Relaxed structures: P4/mmm FePt(101) on Pm-3m ErMg(111)

2 cells of FePt(101) on 1 of ErMg(111), with [1-1-1] along [10-1]; the film is strained by −0.3% and −2.8% in the plane and +1.7% along its normal. The learned potential PET-MAD placed the film on the substrate, for up to three pairs of terminations. DFT then relaxed up to 6 Å on each side of the interface, with the rest of the substrate held and the rest of the film rigid, and the same atoms of each slab alone.

The interface (6 Er, 12 Fe, 6 Mg and 12 Pt atoms), relaxed in r2SCAN+rVV10:
36
Lattice="5.3012 0 0 -2.6506 4.591 0 0 0 38.4" pbc="T T F"
Er 2.647 4.585 6.712
Mg 0 3.058 7.735
Er 2.651 1.526 8.757
Mg 2.65 4.589 9.9
Er -0.004 3.059 11.011
Mg 2.651 1.53 12.105
Er 0 0 13.187
Mg -0.001 3.061 14.344
Er 2.655 1.528 15.202
Mg 5.281 0.011 16.49
Er -0.03 3.077 17.88
Mg 2.653 1.524 18.264
Fe -2.569 4.583 20.157
Pt -1.247 2.268 20.337
Pt 0.107 4.542 20.346
Fe 1.344 2.279 20.471
Pt 1.27 0.799 22.558
Fe 3.913 0.825 22.61
Fe -0.082 3.112 22.629
Pt 2.591 3.12 22.551
Pt -0.061 1.578 24.797
Fe 2.582 1.587 24.771
Fe -1.387 3.873 24.79
Pt 1.262 3.878 24.795
Pt 2.568 0.061 27.003
Fe 5.219 0.061 27.003
Fe 1.243 2.357 27.003
Pt 3.894 2.357 27.003
Pt 1.173 0.867 29.238
Fe 3.824 0.867 29.238
Fe -0.152 3.162 29.238
Pt 2.499 3.162 29.238
Pt -0.222 1.672 31.472
Fe 2.429 1.672 31.472
Fe -1.547 3.968 31.472
Pt 1.103 3.968 31.472

The slab of Pm-3m ErMg(111) alone (6 Er and 6 Mg atoms), relaxed in r2SCAN+rVV10:
12
Lattice="5.3012 0 0 -2.6506 4.591 0 0 0 25.6" pbc="T T F"
Er 2.647 4.585 6.926
Mg 0 3.058 7.949
Er 2.651 1.526 8.971
Mg 2.65 4.589 10.114
Er -0.004 3.059 11.225
Mg 2.651 1.53 12.319
Er 0 0 13.401
Mg -0.001 3.061 14.38
Er 2.653 1.53 15.572
Mg -2.646 4.59 16.823
Er 0.01 3.057 17.488
Mg 2.658 1.528 18.627

The strained slab of P4/mmm FePt(101) alone (12 Fe and 12 Pt atoms), relaxed in r2SCAN+rVV10:
24
Lattice="5.3012 0 0 -2.6506 4.591 0 0 0 25.6" pbc="T T F"
Fe 1.692 2.103 7.126
Fe -2.287 4.393 7.126
Pt -0.944 2.091 7.407
Pt 0.373 4.391 7.408
Pt 1.125 0.897 9.377
Pt 2.45 3.192 9.377
Fe 3.757 0.909 9.616
Fe -0.22 3.202 9.616
Pt -0.176 1.648 11.716
Fe 2.446 1.668 11.691
Pt 1.146 3.945 11.714
Fe -1.533 3.958 11.691
Pt 2.465 0.123 13.917
Fe 5.116 0.123 13.917
Fe 1.14 2.418 13.917
Pt 3.791 2.418 13.917
Pt 1.07 0.928 16.152
Fe 3.721 0.928 16.152
Fe -0.255 3.224 16.152
Pt 2.396 3.224 16.152
Pt -0.325 1.734 18.386
Fe 2.326 1.734 18.386
Fe -1.65 4.029 18.386
Pt 1 4.029 18.386

The interface (6 Er, 12 Fe, 6 Mg and 12 Pt atoms), relaxed in r2SCAN+rVV10:
36
Lattice="5.3012 0 0 -2.6506 4.591 0 0 0 38.4" pbc="T T F"
Mg -0.001 3.055 6.812
Er 2.649 1.523 7.856
Mg 2.65 4.585 8.646
Er -0.002 3.057 9.876
Mg 2.654 1.53 11.047
Er 0 0 12.091
Mg 0 3.061 13.173
Er 2.661 1.524 14.473
Mg -2.641 4.586 15.119
Er 0.029 3.051 16.409
Mg 2.671 1.512 17.907
Er 2.663 4.566 18.108
Fe -0.1 3.004 19.92
Pt 3.898 0.722 20.288
Pt 2.555 2.981 20.286
Fe 1.285 0.71 20.367
Pt 1.075 2.142 22.489
Fe 3.738 2.144 22.532
Pt -0.232 4.424 22.486
Fe 2.399 4.427 22.536
Fe 2.364 1.34 24.716
Pt -0.271 1.357 24.718
Pt -1.602 3.644 24.711
Fe 1.046 3.651 24.739
Fe 1.049 0.586 26.926
Pt 3.7 0.586 26.926
Fe -0.276 2.882 26.926
Pt 2.374 2.882 26.926
Pt 0.979 2.076 29.16
Fe 3.63 2.076 29.16
Pt -0.346 4.372 29.16
Fe 2.305 4.372 29.16
Pt -0.416 1.271 31.395
Fe 2.235 1.271 31.395
Pt -1.741 3.566 31.395
Fe 0.909 3.566 31.395
